Relaxed surfaces of Ti3Si2N6 (R-3m)

Miller indices refer to the conventional cell with roughly a = 3.0 Å, c = 43.8 Å. A slab's termination, or an adsorbate's site, needn't be the most stable one. Unless it was free, the lattice is the bulk crystal's, which may come from another functional.

A (0001) slab with O added as an adsorbate (42 N, 1 O, 14 Si and 21 Ti atoms), relaxed in RPBE with the first 42 atoms held:
78
Lattice="-1.476 7.6697 0 -7.3802 2.5566 0 0 0 26.4403" pbc="T T F"
N 0 0 6.05
N -4.428 2.557 6.05
N -1.476 2.557 6.05
N -5.904 5.113 6.05
N -2.952 5.113 6.05
N -7.38 7.67 6.05
N -4.428 7.67 6.05
Si -2.952 1.704 6.562
Si -7.38 4.261 6.562
Si -4.428 4.261 6.562
Si -1.476 4.261 6.562
Si -5.904 6.818 6.562
Si -2.952 6.818 6.562
Si -7.38 9.374 6.562
N -2.952 1.704 8.319
N -7.38 4.261 8.319
N -4.428 4.261 8.319
N -1.476 4.261 8.319
N -5.904 6.818 8.319
N -2.952 6.818 8.319
N -7.38 9.374 8.319
Ti -1.476 0.852 9.453
Ti -5.904 3.409 9.453
Ti -2.952 3.409 9.453
Ti -7.38 5.965 9.453
Ti -4.428 5.965 9.453
Ti -1.476 5.965 9.453
Ti -5.904 8.522 9.453
N 0 0 10.714
N -4.428 2.557 10.714
N -1.476 2.557 10.714
N -5.904 5.113 10.714
N -2.952 5.113 10.714
N -7.38 7.67 10.714
N -4.428 7.67 10.714
Ti -2.952 1.704 11.97
Ti -7.38 4.261 11.97
Ti -4.428 4.261 11.97
Ti -1.476 4.261 11.97
Ti -5.904 6.818 11.97
Ti -2.952 6.818 11.97
Ti -7.38 9.374 11.97
N -1.485 0.845 13.222
N -5.893 3.405 13.222
N -2.945 3.411 13.233
N -7.382 5.977 13.222
N -4.43 5.958 13.233
N -1.481 5.971 13.233
N -5.904 8.522 13.236
Ti -4.424 2.549 14.509
Ti -1.444 2.543 14.544
Ti -7.384 2.591 14.544
Ti -5.932 5.093 14.544
Ti -2.952 5.113 14.523
Ti -7.375 7.677 14.509
Ti -4.437 7.67 14.508
N -7.38 4.261 15.452
N -2.949 1.695 15.626
N -4.423 4.251 15.628
N -1.469 4.27 15.628
N -5.914 6.819 15.626
N -2.963 6.819 15.628
N -7.374 9.382 15.626
Si -2.924 1.696 17.424
Si -1.456 4.243 17.425
Si -4.454 4.253 17.425
Si -5.926 6.798 17.424
Si -2.946 6.844 17.425
Si -7.387 9.403 17.424
N -1.483 0.847 17.941
N -5.897 3.406 17.941
N -2.949 3.409 17.88
N -7.381 5.974 17.941
N -4.43 5.963 17.88
N -1.478 5.968 17.88
N -5.904 8.522 17.865
Si -7.38 4.261 18.643
O -7.381 4.26 20.207

A (0001) slab (42 N, 14 Si and 21 Ti atoms), relaxed in RPBE with the first 42 atoms held:
77
Lattice="-1.476 7.6697 0 -7.3802 2.5566 0 0 0 26.4403" pbc="T T F"
N 0 0 6.05
N -4.428 2.557 6.05
N -1.476 2.557 6.05
N -5.904 5.113 6.05
N -2.952 5.113 6.05
N -7.38 7.67 6.05
N -4.428 7.67 6.05
Si -2.952 1.704 6.562
Si -7.38 4.261 6.562
Si -4.428 4.261 6.562
Si -1.476 4.261 6.562
Si -5.904 6.818 6.562
Si -2.952 6.818 6.562
Si -7.38 9.374 6.562
N -2.952 1.704 8.319
N -7.38 4.261 8.319
N -4.428 4.261 8.319
N -1.476 4.261 8.319
N -5.904 6.818 8.319
N -2.952 6.818 8.319
N -7.38 9.374 8.319
Ti -1.476 0.852 9.453
Ti -5.904 3.409 9.453
Ti -2.952 3.409 9.453
Ti -7.38 5.965 9.453
Ti -4.428 5.965 9.453
Ti -1.476 5.965 9.453
Ti -5.904 8.522 9.453
N 0 0 10.714
N -4.428 2.557 10.714
N -1.476 2.557 10.714
N -5.904 5.113 10.714
N -2.952 5.113 10.714
N -7.38 7.67 10.714
N -4.428 7.67 10.714
Ti -2.952 1.704 11.97
Ti -7.38 4.261 11.97
Ti -4.428 4.261 11.97
Ti -1.476 4.261 11.97
Ti -5.904 6.818 11.97
Ti -2.952 6.818 11.97
Ti -7.38 9.374 11.97
N -1.475 0.852 13.227
N -5.905 3.409 13.227
N -2.952 3.409 13.226
N -7.38 5.965 13.227
N -4.428 5.965 13.226
N -1.476 5.966 13.226
N -5.904 8.522 13.227
Ti -4.429 2.556 14.484
Ti -1.477 2.557 14.485
Ti -5.903 5.113 14.485
Ti -2.952 5.113 14.484
Ti -7.379 7.669 14.484
Ti -4.428 7.671 14.483
Ti -1.476 7.669 14.485
N -2.953 1.704 15.62
N -7.38 4.261 15.621
N -4.428 4.261 15.62
N -1.476 4.261 15.62
N -5.904 6.818 15.62
N -2.952 6.817 15.62
N -7.379 9.374 15.62
Si -2.952 1.704 17.377
Si -7.38 4.261 17.378
Si -4.428 4.261 17.378
Si -1.476 4.261 17.378
Si -5.904 6.818 17.377
Si -2.952 6.818 17.378
Si -7.38 9.374 17.377
N -1.476 0.852 17.891
N -5.904 3.409 17.891
N -2.952 3.409 17.889
N -7.38 5.966 17.891
N -4.428 5.966 17.889
N -1.476 5.965 17.889
N -5.904 8.522 17.889
